Relaxed structures from a DFT study of Cl on O's site in amorphous Ga-Zn oxide (Ga:Zn = 1:1)

They can include metastable forms and reference structures, such as a clean host or a free molecule. Learned potentials proposed many of the starting structures, and made any amorphous part.

A periodic cell (ClGa36O89Zn36, charge +1), relaxed in r2SCAN:
162
Lattice="12.7133 0 0 0 12.7133 0 0 0 12.7133" pbc="T T T"
Zn 3.679 9.037 0.035
O 2.992 1.542 0.078
Zn 2.658 12.18 0.108
Ga 6.935 9.352 0.255
Ga 4.451 6.1 0.383
O 9.692 3.567 0.47
O 5.252 9.893 0.621
O 8.055 10.761 0.611
Ga 1.462 2.407 0.651
O 12.521 9.12 0.704
Zn 5.045 1.836 0.809
O 2.976 5.047 0.79
O 0.37 6.469 0.799
O 5.813 12.669 1.017
O 7.031 2.57 1.099
Zn 12.369 12.297 1.074
Ga 7.715 12.503 1.17
O 7.527 7.952 1.284
O 0.27 1.289 1.414
Ga 6.348 4.215 1.491
O 10.738 11.374 1.458
O 2.994 8.128 1.634
Zn 9.341 8.255 1.704
Zn 9.549 4.882 1.833
Zn 1.155 7.954 1.783
O 3.18 11.391 1.836
Ga 5.005 11.19 1.918
O 10.364 6.615 2.042
O 5.125 6.345 2.147
O 4.8 3.347 2.197
O 1.8 3.153 2.315
Ga 11.762 9.859 2.308
Ga 3.137 4.324 2.675
O 7.575 4.951 2.671
Zn 6.938 6.857 2.719
O 0.254 11.167 2.668
O 8.226 0.025 2.888
Zn 1.272 1.459 3.103
Ga 3.81 7.337 3.058
O 10.05 9.477 3.08
O 12.614 8.319 3.298
O 6.054 10.792 3.34
Ga 1.95 11.207 3.251
Zn 9.827 11.723 3.253
O 9.856 3.88 3.51
Ga 11.494 6.841 3.469
O 2.748 5.916 3.583
O 12.488 5.317 3.765
Ga 5.102 2.481 3.888
O 4.953 0.7 4.047
O 1.977 0.093 4.108
Zn 6.699 12.495 4.092
Ga 8.144 3.808 4.179
O 4.583 8.393 4.311
O 2.093 9.687 4.296
O 3.649 3.444 4.443
O 7.61 7.672 4.421
Zn 6.361 9.247 4.373
Ga 11.37 4.088 4.457
Cl 12.306 2.08 4.585
O 6.775 2.683 4.572
Zn 9.488 8.616 4.75
Zn 1.378 5.612 4.884
O 10.429 12.155 5.021
O 10.735 7.181 5.118
Zn 0.504 8.89 5.154
Zn 3.455 0.279 5.277
Ga 3.571 9.584 5.335
O 8.176 4.942 5.665
Zn 10.511 1.104 5.854
O 9.104 2.441 5.85
O 3.924 11.25 5.927
Ga 7.476 6.616 5.954
Ga 2.991 3.312 6.149
O 0.91 7.099 6.129
O 7.065 12.43 6.09
O 1.411 4.187 6.179
Zn 7.35 1.655 6.252
O 11.163 4.527 6.28
O 6.319 9.59 6.313
O 9.5 9.744 6.264
Zn 11.13 10.93 6.316
O 2.885 1.556 6.668
Zn 11.624 6.494 6.661
O 5.709 6.601 6.686
O 0.015 9.962 6.653
Ga 9.427 4.013 6.752
Zn 8.146 10.989 6.789
O 3.519 8.534 6.915
Zn 5.547 11.412 6.875
O 4.44 3.804 7.243
Zn 12.678 3.449 7.27
Ga 5.371 8.377 7.304
O 11.409 1.951 7.435
O 8.415 7.005 7.447
Ga 2.172 7.373 7.449
Ga 4.918 5.427 7.904
Zn 9.114 8.684 7.921
O 6.887 2.301 8.023
O 10.826 11.893 8.126
Zn 0.998 10.336 8.241
Zn 5.024 2.294 8.295
O 3.154 6.026 8.333
Zn 2.256 1.055 8.368
O 9.04 4.173 8.512
O 11.666 6.3 8.604
O 8.204 10.286 8.623
O 5.215 10.98 8.73
Ga 10.882 0.905 8.825
O 1.274 8.281 8.786
O 1.025 3.707 8.922
Zn 7.828 5.812 8.87
O 2.09 11.809 8.851
O 5.839 8.453 9.035
O 10.663 8.901 9.091
O 4.111 0.958 9.242
Ga 8.189 2.67 9.256
Ga 12.195 7.915 9.323
O 5.985 5.475 9.441
O 9.127 1.082 9.507
Ga 2.451 4.706 9.528
Ga 10.845 10.678 9.501
Ga 3.821 11.79 9.537
Ga 6.692 10.104 9.642
Ga 10.647 5.384 9.944
O 12.65 10.619 10.027
O 12.01 1.061 10.238
O 3.819 3.651 10.192
O 9.062 6.32 10.195
O 1.763 1.539 10.293
Ga 0.178 2.728 10.286
O 11.209 3.63 10.255
Zn 5.732 7.269 10.506
Zn 0.724 12.458 10.469
Zn 2.105 7.707 10.657
O 6.981 11.691 10.699
Ga 8.604 12.513 10.78
Ga 3.535 1.877 10.903
O 7.669 3.257 10.894
O 1.855 5.84 10.856
Zn 5.754 3.882 10.959
O 9.98 11.329 10.965
O 12.657 8.12 11.084
Zn 8.893 7.851 11.198
O 7.157 8.78 11.192
O 3.887 11.922 11.352
O 2.32 9.377 11.489
O 5.299 1.897 11.569
O 11.235 5.852 11.684
Ga 0.56 9.877 11.749
Zn 5.657 12.639 11.651
O 4.326 7.339 11.779
O 0.607 3.577 12.162
Zn 11.234 3.986 12.22
O 0.836 11.684 12.308
O 8.488 0.721 12.42
Ga 8.303 2.584 12.503
O 10.082 8.494 12.539
O 5.846 4.973 12.606
Ga 1.387 5.314 12.558
Ga 11.708 7.407 12.56
Zn 9.889 10.492 12.693

A periodic cell (ClGa36O89Zn36, charge +1), relaxed in HSE06:
162
Lattice="12.7133 0 0 0 12.7133 0 0 0 12.7133" pbc="T T T"
Zn 3.684 8.999 0.05
O 2.973 1.542 0.069
Zn 2.666 12.179 0.105
Ga 6.934 9.341 0.254
Ga 4.463 6.08 0.397
O 9.689 3.559 0.46
O 5.255 9.885 0.613
O 8.051 10.751 0.6
Ga 1.456 2.408 0.655
O 12.52 9.127 0.69
Zn 5.044 1.822 0.811
O 2.978 5.045 0.801
O 0.379 6.48 0.786
O 5.814 12.655 1.01
O 7.034 2.555 1.092
Zn 12.373 12.3 1.064
Ga 7.711 12.489 1.161
O 7.531 7.946 1.282
O 0.241 1.308 1.404
Ga 6.355 4.189 1.499
O 10.742 11.373 1.454
O 2.991 8.13 1.663
Zn 9.349 8.233 1.7
Zn 9.55 4.854 1.847
Zn 1.151 7.96 1.781
O 3.184 11.393 1.837
Ga 5.005 11.176 1.906
O 10.348 6.591 2.074
O 4.807 3.334 2.203
O 5.126 6.341 2.156
O 1.813 3.138 2.316
Ga 11.761 9.86 2.296
O 0.265 11.158 2.641
Ga 3.142 4.31 2.68
O 7.574 4.93 2.675
Zn 6.946 6.841 2.713
O 8.217 0.009 2.875
Zn 1.228 1.45 3.093
Ga 3.81 7.321 3.066
O 10.062 9.463 3.066
Ga 1.95 11.207 3.243
Zn 9.843 11.756 3.243
O 12.611 8.323 3.292
O 6.041 10.777 3.332
O 9.854 3.856 3.526
Ga 11.49 6.854 3.476
O 2.757 5.899 3.588
O 12.476 5.328 3.781
Ga 5.109 2.482 3.895
O 4.953 0.709 4.048
O 1.965 0.094 4.09
Zn 6.685 12.477 4.081
Ga 8.142 3.806 4.191
O 4.567 8.383 4.319
O 2.091 9.698 4.295
O 3.667 3.451 4.449
O 7.6 7.666 4.425
Zn 6.34 9.236 4.379
Ga 11.361 4.101 4.467
Cl 12.34 2.119 4.627
O 6.778 2.685 4.578
Zn 9.488 8.619 4.742
Zn 1.379 5.61 4.884
O 10.478 12.177 4.998
O 10.744 7.197 5.126
Zn 0.51 8.895 5.153
Zn 3.44 0.281 5.259
Ga 3.564 9.584 5.332
O 8.177 4.947 5.666
Zn 10.53 1.118 5.846
O 9.105 2.437 5.857
O 3.917 11.25 5.909
Ga 7.468 6.617 5.959
Ga 3.006 3.323 6.149
O 0.921 7.101 6.132
O 7.059 12.418 6.076
O 1.426 4.19 6.185
O 9.492 9.761 6.246
Zn 7.356 1.639 6.251
O 11.151 4.531 6.286
O 6.304 9.59 6.317
Zn 11.122 10.943 6.318
O 0.02 9.982 6.639
O 2.917 1.569 6.67
Zn 11.638 6.491 6.659
O 5.707 6.61 6.7
Ga 9.419 4.007 6.753
Zn 8.113 10.966 6.789
O 3.517 8.537 6.911
Zn 5.529 11.415 6.868
Zn 12.685 3.459 7.274
O 4.438 3.824 7.254
Ga 5.363 8.382 7.313
O 11.42 1.952 7.441
Ga 2.178 7.377 7.449
O 8.393 7.018 7.45
Ga 4.918 5.439 7.918
Zn 9.123 8.693 7.906
O 6.874 2.252 8.027
O 10.833 11.907 8.134
Zn 0.997 10.353 8.228
Zn 5.012 2.292 8.277
O 3.154 6.035 8.341
Zn 2.262 1.053 8.361
O 9.003 4.144 8.498
O 11.675 6.319 8.61
O 8.183 10.272 8.617
O 5.217 11.013 8.729
Ga 10.881 0.917 8.828
O 1.278 8.289 8.778
O 2.094 11.819 8.844
O 1.028 3.723 8.931
Zn 7.849 5.8 8.873
O 10.691 8.931 9.043
O 5.784 8.484 9.052
O 4.103 0.969 9.249
Ga 8.168 2.649 9.252
Ga 12.201 7.939 9.307
O 5.991 5.493 9.443
O 9.129 1.079 9.512
Ga 2.455 4.714 9.537
Ga 10.861 10.69 9.499
Ga 3.819 11.803 9.535
Ga 6.678 10.11 9.637
Ga 10.683 5.412 9.963
O 12.659 10.629 10.028
O 12.009 1.08 10.235
O 3.817 3.657 10.199
O 9.088 6.32 10.19
O 1.758 1.552 10.284
Ga 0.182 2.741 10.284
O 11.224 3.655 10.254
Zn 5.727 7.277 10.509
Zn 0.72 12.474 10.47
Zn 2.086 7.714 10.643
O 6.984 11.686 10.697
Ga 8.605 12.504 10.777
Ga 3.525 1.885 10.902
O 7.658 3.229 10.892
O 1.868 5.844 10.867
Zn 5.752 3.875 10.975
O 9.978 11.319 10.957
O 12.652 8.135 11.067
Zn 8.873 7.818 11.236
O 7.153 8.764 11.195
O 3.886 11.919 11.344
O 2.319 9.362 11.511
O 5.282 1.892 11.576
Zn 5.653 12.638 11.642
O 11.241 5.859 11.702
Ga 0.572 9.887 11.746
O 4.341 7.319 11.804
O 0.614 3.584 12.169
Zn 11.236 3.986 12.22
O 0.841 11.691 12.301
O 8.486 0.709 12.415
Ga 8.305 2.57 12.499
Ga 11.726 7.421 12.547
O 10.088 8.483 12.543
O 5.851 4.955 12.625
Ga 1.398 5.316 12.563
Zn 9.885 10.488 12.692

A periodic cell (Ga36O90Zn36), relaxed in r2SCAN:
162
Lattice="12.7133 0 0 0 12.7133 0 0 0 12.7133" pbc="T T T"
Zn 3.662 8.99 0.041
O 2.917 1.52 0.125
Zn 2.647 12.168 0.122
Ga 6.916 9.329 0.249
O 9.665 3.571 0.422
Ga 4.46 6.052 0.395
O 5.231 9.87 0.615
O 8.03 10.748 0.578
O 12.507 9.102 0.709
Zn 4.992 1.798 0.845
Ga 1.406 2.355 0.813
O 2.981 5.006 0.814
O 0.391 6.46 0.796
O 5.793 12.643 1.006
O 7.035 2.519 1.077
Zn 12.356 12.327 1.098
Ga 7.698 12.491 1.141
O 7.519 7.939 1.284
O 10.725 11.358 1.43
O 0.082 1.357 1.527
Ga 6.371 4.16 1.492
O 2.976 8.129 1.657
Zn 9.337 8.241 1.692
Zn 9.566 4.869 1.815
Zn 1.14 7.937 1.815
Ga 4.98 11.166 1.916
O 3.16 11.405 1.865
O 10.375 6.613 2.029
O 5.129 6.346 2.15
O 4.803 3.316 2.192
Ga 11.745 9.848 2.306
O 1.755 3.134 2.441
Ga 3.126 4.283 2.711
O 7.588 4.916 2.663
Zn 6.954 6.815 2.713
O 0.227 11.165 2.651
O 8.216 0.005 2.857
Ga 3.809 7.32 3.057
O 10.03 9.471 3.065
Zn 9.846 11.751 3.224
O 12.587 8.303 3.307
O 6.048 10.767 3.324
Ga 1.899 11.311 3.275
Zn 0.761 1.614 3.415
O 9.914 3.916 3.486
Ga 11.471 6.801 3.495
O 2.756 5.903 3.588
O 12.494 5.309 3.773
Ga 5.15 2.47 3.886
O 4.942 0.693 4.014
O 1.872 0.219 4.081
Zn 6.686 12.48 4.059
Ga 8.227 3.759 4.181
O 4.543 8.404 4.312
O 2.039 9.763 4.305
Ga 11.491 3.929 4.411
O 7.591 7.655 4.423
Zn 6.337 9.224 4.369
O 6.846 2.622 4.52
O 3.76 3.497 4.476
O 12.213 2.313 4.659
Zn 9.48 8.618 4.739
Zn 1.371 5.614 4.875
O 10.543 12.208 4.935
O 10.728 7.2 5.138
Zn 3.392 0.313 5.201
Zn 0.473 8.897 5.152
Ga 3.527 9.607 5.317
Zn 10.854 1.246 5.573
O 8.18 4.918 5.66
O 9.196 2.434 5.767
O 3.896 11.285 5.874
Ga 7.471 6.586 5.952
O 7.059 12.404 6.049
O 0.906 7.101 6.13
Zn 7.486 1.597 6.194
Ga 3.058 3.329 6.153
O 1.483 4.199 6.174
O 9.491 9.771 6.238
O 11.205 4.519 6.255
O 6.29 9.597 6.306
Zn 11.116 10.983 6.28
O 2.996 1.567 6.691
Ga 9.484 3.991 6.711
Zn 11.637 6.441 6.65
O 5.696 6.603 6.696
O 12.695 9.964 6.657
Zn 8.098 10.96 6.779
Zn 5.509 11.435 6.835
O 3.494 8.553 6.903
Zn 0.019 3.371 7.139
O 4.464 3.807 7.302
Ga 5.345 8.382 7.296
O 11.504 1.893 7.38
O 8.386 7.01 7.451
Ga 2.164 7.376 7.451
Ga 4.919 5.439 7.938
Zn 9.121 8.685 7.888
O 6.904 2.203 7.953
O 10.821 11.854 8.11
Zn 5.04 2.192 8.199
Zn 0.98 10.345 8.229
Zn 2.251 1.083 8.367
O 3.147 6.035 8.352
O 9.022 4.124 8.464
O 11.67 6.292 8.616
O 8.167 10.26 8.607
Ga 10.887 0.882 8.743
O 5.194 11.021 8.699
O 1.262 8.284 8.789
O 2.072 11.825 8.835
O 1.036 3.67 8.888
Zn 7.855 5.768 8.859
O 5.751 8.478 9.046
O 10.645 8.891 9.089
Ga 8.171 2.628 9.204
O 4.095 0.979 9.274
Ga 12.184 7.915 9.316
O 9.137 1.058 9.465
Ga 2.424 4.699 9.531
O 5.999 5.485 9.46
Ga 10.847 10.666 9.495
Ga 3.801 11.81 9.533
Ga 6.651 10.108 9.62
Ga 10.683 5.381 9.975
O 12.646 10.61 10.037
O 11.992 1.042 10.186
O 9.077 6.288 10.193
O 1.743 1.526 10.3
Ga 0.167 2.706 10.255
O 11.222 3.624 10.268
O 3.777 3.681 10.273
Zn 5.727 7.268 10.511
Zn 0.705 12.454 10.472
Zn 2.048 7.683 10.678
O 6.957 11.693 10.675
Ga 8.594 12.498 10.743
O 7.624 3.195 10.845
Ga 3.486 1.905 10.94
O 1.807 5.815 10.868
O 9.953 11.301 10.945
Zn 5.726 3.858 10.961
O 12.629 8.113 11.083
Zn 8.886 7.833 11.179
O 7.141 8.757 11.181
O 3.866 11.892 11.353
O 2.294 9.352 11.508
O 5.242 1.884 11.612
Zn 5.63 12.637 11.641
O 11.23 5.824 11.724
O 4.324 7.3 11.798
Ga 0.542 9.873 11.768
O 0.603 3.529 12.23
Zn 11.272 3.94 12.249
O 0.812 11.692 12.322
O 8.479 0.7 12.385
Ga 8.291 2.565 12.466
O 10.07 8.476 12.524
O 5.862 4.939 12.616
Ga 1.39 5.26 12.583
Ga 11.707 7.386 12.578
Zn 9.87 10.473 12.679

A periodic cell (Ga36O90Zn36), relaxed in HSE06:
162
Lattice="12.7133 0 0 0 12.7133 0 0 0 12.7133" pbc="T T T"
O 2.906 1.524 0.115
Zn 3.667 8.959 0.056
Zn 2.651 12.173 0.122
Ga 6.915 9.322 0.251
O 9.664 3.564 0.413
Ga 4.468 6.039 0.408
O 5.232 9.866 0.61
O 8.026 10.741 0.57
O 12.505 9.109 0.695
Zn 4.992 1.788 0.843
Ga 1.404 2.358 0.812
O 2.983 5.009 0.824
O 0.397 6.471 0.781
O 5.794 12.633 1.002
O 7.038 2.511 1.07
Zn 12.36 12.325 1.095
Ga 7.695 12.48 1.133
O 7.522 7.936 1.284
O 10.728 11.358 1.43
O 0.086 1.357 1.522
Ga 6.375 4.142 1.496
O 2.972 8.131 1.682
Zn 9.345 8.218 1.689
Zn 9.565 4.841 1.828
Zn 1.135 7.943 1.808
Ga 4.978 11.158 1.907
O 3.163 11.411 1.867
O 10.359 6.588 2.058
O 4.811 3.308 2.196
O 5.128 6.346 2.157
Ga 11.744 9.846 2.298
O 1.768 3.127 2.438
O 0.235 11.153 2.633
Ga 3.132 4.275 2.713
O 7.582 4.903 2.665
Zn 6.957 6.806 2.709
O 8.207 12.705 2.846
Ga 3.807 7.307 3.064
O 10.042 9.453 3.052
Zn 9.858 11.784 3.218
O 12.584 8.303 3.301
O 6.034 10.754 3.317
Ga 1.898 11.31 3.271
Zn 0.757 1.615 3.411
O 9.902 3.896 3.502
Ga 11.468 6.808 3.5
O 2.766 5.887 3.595
O 12.48 5.314 3.79
Ga 5.158 2.47 3.89
O 4.944 0.701 4.014
O 1.866 0.213 4.078
Zn 6.674 12.462 4.052
Ga 8.215 3.767 4.189
O 4.528 8.395 4.32
O 2.04 9.771 4.307
Ga 11.479 3.933 4.418
O 7.581 7.651 4.427
Zn 6.316 9.215 4.376
O 6.846 2.627 4.529
O 3.773 3.497 4.476
O 12.21 2.325 4.65
Zn 9.484 8.621 4.732
Zn 1.37 5.606 4.874
O 10.574 12.217 4.923
O 10.738 7.212 5.142
Zn 3.389 0.314 5.191
Zn 0.48 8.897 5.15
Ga 3.522 9.606 5.317
Zn 10.864 1.255 5.574
O 8.177 4.924 5.663
O 9.196 2.427 5.785
O 3.893 11.283 5.862
Ga 7.463 6.59 5.957
O 7.054 12.394 6.039
O 0.918 7.098 6.132
Zn 7.487 1.585 6.197
Ga 3.072 3.338 6.151
O 1.491 4.185 6.168
O 9.485 9.781 6.225
O 11.192 4.516 6.261
O 6.276 9.595 6.311
Zn 11.111 10.99 6.285
Zn 11.644 6.435 6.646
O 12.704 9.981 6.644
O 3.039 1.578 6.697
Ga 9.473 3.987 6.711
O 5.695 6.612 6.711
Zn 8.082 10.949 6.779
Zn 5.498 11.433 6.83
O 3.492 8.555 6.902
Zn 0.021 3.38 7.143
O 4.463 3.826 7.306
Ga 5.338 8.386 7.306
O 11.527 1.885 7.386
O 8.37 7.021 7.453
Ga 2.169 7.379 7.452
Ga 4.919 5.45 7.949
Zn 9.126 8.693 7.878
O 6.887 2.16 7.958
O 10.826 11.865 8.119
Zn 5.02 2.185 8.169
Zn 0.98 10.361 8.218
Zn 2.26 1.077 8.361
O 3.146 6.04 8.357
O 8.987 4.1 8.451
O 11.675 6.309 8.619
O 8.151 10.252 8.601
Ga 10.887 0.889 8.746
O 5.194 11.046 8.7
O 1.265 8.289 8.781
O 2.076 11.833 8.829
O 1.041 3.685 8.894
Zn 7.872 5.762 8.862
O 10.669 8.917 9.048
O 5.715 8.505 9.059
Ga 8.15 2.609 9.198
O 4.088 0.988 9.282
Ga 12.188 7.936 9.3
O 9.138 1.056 9.467
Ga 2.429 4.707 9.539
O 6.004 5.503 9.459
Ga 10.86 10.675 9.497
Ga 3.799 11.822 9.534
Ga 6.641 10.118 9.613
Ga 10.711 5.405 9.988
O 12.654 10.619 10.038
O 11.99 1.059 10.185
Ga 0.171 2.716 10.248
O 9.097 6.287 10.19
O 1.739 1.539 10.292
O 11.239 3.647 10.265
O 3.776 3.686 10.277
Zn 5.722 7.279 10.514
Zn 0.699 12.469 10.475
Zn 2.031 7.691 10.664
O 6.96 11.691 10.672
Ga 8.596 12.492 10.74
O 7.617 3.172 10.843
Ga 3.48 1.912 10.938
O 1.82 5.819 10.878
O 9.951 11.294 10.94
Zn 5.725 3.853 10.976
O 12.626 8.128 11.066
Zn 8.867 7.802 11.217
O 7.139 8.742 11.188
O 3.864 11.892 11.347
O 2.293 9.338 11.528
O 5.229 1.881 11.616
Zn 5.627 12.636 11.635
O 11.235 5.834 11.733
O 4.337 7.285 11.819
Ga 0.554 9.883 11.766
O 0.608 3.539 12.24
Zn 11.273 3.945 12.244
O 0.816 11.697 12.316
O 8.477 0.692 12.381
Ga 8.293 2.555 12.461
O 10.077 8.468 12.529
O 5.865 4.928 12.632
Ga 1.398 5.264 12.588
Ga 11.723 7.401 12.561
Zn 9.866 10.472 12.68

A periodic cell (ClGa36O89Zn36, charge -1), relaxed in r2SCAN:
162
Lattice="12.7133 0 0 0 12.7133 0 0 0 12.7133" pbc="T T T"
Zn 3.649 8.997 0.044
Zn 2.615 12.233 0.177
O 2.97 1.516 0.335
Ga 6.916 9.317 0.253
O 9.646 3.587 0.398
Ga 4.496 6.071 0.427
O 5.231 9.866 0.616
O 8.047 10.728 0.576
O 12.51 9.128 0.702
O 0.406 6.529 0.824
Zn 4.948 1.783 0.86
Ga 1.426 2.368 0.925
O 3.005 5.053 0.877
O 7.015 2.498 1.043
O 5.809 12.622 0.99
Zn 12.363 12.354 1.117
Ga 7.703 12.478 1.114
O 7.526 7.94 1.308
O 10.742 11.341 1.379
Ga 6.417 4.155 1.486
O 0.053 1.385 1.614
O 2.981 8.182 1.694
Zn 9.345 8.236 1.715
Zn 9.558 4.865 1.82
Zn 1.151 7.983 1.849
Ga 4.978 11.165 1.918
O 3.153 11.386 1.897
O 10.366 6.612 2.074
O 4.824 3.371 2.163
O 5.14 6.395 2.181
Ga 11.746 9.841 2.299
O 1.769 3.147 2.577
Ga 3.154 4.316 2.75
O 7.617 4.913 2.672
Zn 6.977 6.802 2.742
O 0.197 11.177 2.677
O 8.253 0.006 2.82
Ga 3.804 7.34 3.081
O 10.022 9.503 3.075
Zn 9.829 11.67 3.163
O 12.563 8.283 3.311
O 6.065 10.75 3.317
Ga 1.866 11.351 3.292
Zn 0.609 1.732 3.523
O 9.982 3.935 3.469
Ga 11.491 6.722 3.522
O 2.753 5.931 3.633
O 5.022 0.725 3.732
Ga 5.225 2.516 3.821
O 12.523 5.232 3.774
O 1.872 0.332 3.979
Zn 6.726 12.473 4.005
Ga 11.622 3.708 4.328
Ga 8.33 3.771 4.269
O 4.523 8.439 4.334
O 1.986 9.81 4.348
Zn 6.336 9.211 4.387
O 6.875 2.665 4.523
O 3.902 3.594 4.475
O 7.597 7.64 4.463
Zn 9.492 8.601 4.748
O 10.622 12.27 4.807
Zn 3.522 0.335 4.912
Zn 1.375 5.526 4.914
Zn 10.874 1.389 5.031
O 10.781 7.228 5.159
Zn 0.423 8.861 5.161
Ga 3.498 9.637 5.324
O 9.206 2.389 5.588
O 8.297 4.891 5.745
O 3.872 11.348 5.805
Ga 7.515 6.515 5.98
O 7.034 12.418 5.988
Zn 7.478 1.612 6.15
Ga 3.204 3.303 6.131
O 1.528 3.971 6.077
O 0.922 7.043 6.143
O 11.329 4.475 6.171
O 9.48 9.845 6.181
Zn 11.12 11.071 6.229
O 6.25 9.638 6.315
O 3.635 1.515 6.514
O 12.644 9.959 6.645
Cl 0.513 0.786 6.716
Zn 11.626 6.366 6.652
O 5.696 6.604 6.72
Ga 9.757 3.685 6.841
Zn 8.063 10.99 6.762
Zn 5.47 11.48 6.809
O 3.484 8.584 6.913
Zn 0.047 3.333 7.211
Ga 5.352 8.382 7.295
O 4.424 3.841 7.429
O 10.998 2.355 7.543
O 8.312 7.097 7.495
Ga 2.165 7.39 7.459
Zn 2.437 0.632 7.79
Zn 9.124 8.747 7.846
O 6.858 2.089 7.928
Ga 4.915 5.473 7.996
O 10.692 11.899 8.034
Zn 4.986 2.048 8.064
Zn 0.95 10.307 8.213
O 8.929 4.076 8.441
O 3.128 6.068 8.399
Ga 10.759 0.933 8.639
O 11.649 6.266 8.643
O 8.132 10.296 8.583
O 5.218 11.174 8.697
Zn 7.897 5.743 8.837
O 1.225 8.28 8.782
O 2.123 11.701 8.842
O 1.056 3.647 8.912
O 10.662 8.95 9.01
O 5.648 8.565 9.072
O 3.828 1.032 9.233
Ga 8.076 2.606 9.196
Ga 12.143 7.917 9.296
Ga 10.854 10.727 9.439
O 9.061 1.05 9.488
O 6.014 5.538 9.493
Ga 2.402 4.72 9.574
Ga 6.62 10.147 9.595
Ga 3.799 11.836 9.606
O 12.009 1.002 9.944
O 12.638 10.661 10.011
Ga 10.72 5.364 10.062
Ga 0.15 2.642 10.215
O 9.096 6.244 10.212
O 11.273 3.617 10.383
O 3.726 3.741 10.388
Zn 0.742 12.496 10.427
Zn 5.734 7.298 10.52
Zn 1.997 7.686 10.687
O 6.934 11.658 10.728
Ga 8.569 12.476 10.74
O 1.593 1.576 10.787
O 7.555 3.172 10.845
Ga 3.392 1.948 10.941
O 1.755 5.828 10.909
O 9.938 11.288 10.909
Zn 5.677 3.859 10.989
O 12.581 8.155 11.064
Zn 8.862 7.761 11.232
O 7.146 8.719 11.19
O 3.848 11.882 11.409
O 2.27 9.347 11.513
O 5.157 1.858 11.578
Zn 5.61 12.642 11.668
O 11.224 5.835 11.799
O 4.33 7.308 11.824
Ga 0.528 9.915 11.754
O 0.798 11.715 12.326
O 8.489 0.693 12.374
Ga 8.289 2.561 12.445
Zn 11.344 3.944 12.369
O 0.594 3.62 12.483
O 10.061 8.462 12.541
O 5.893 4.964 12.629
Ga 11.723 7.417 12.591
Zn 9.878 10.454 12.639
Ga 1.407 5.296 12.661
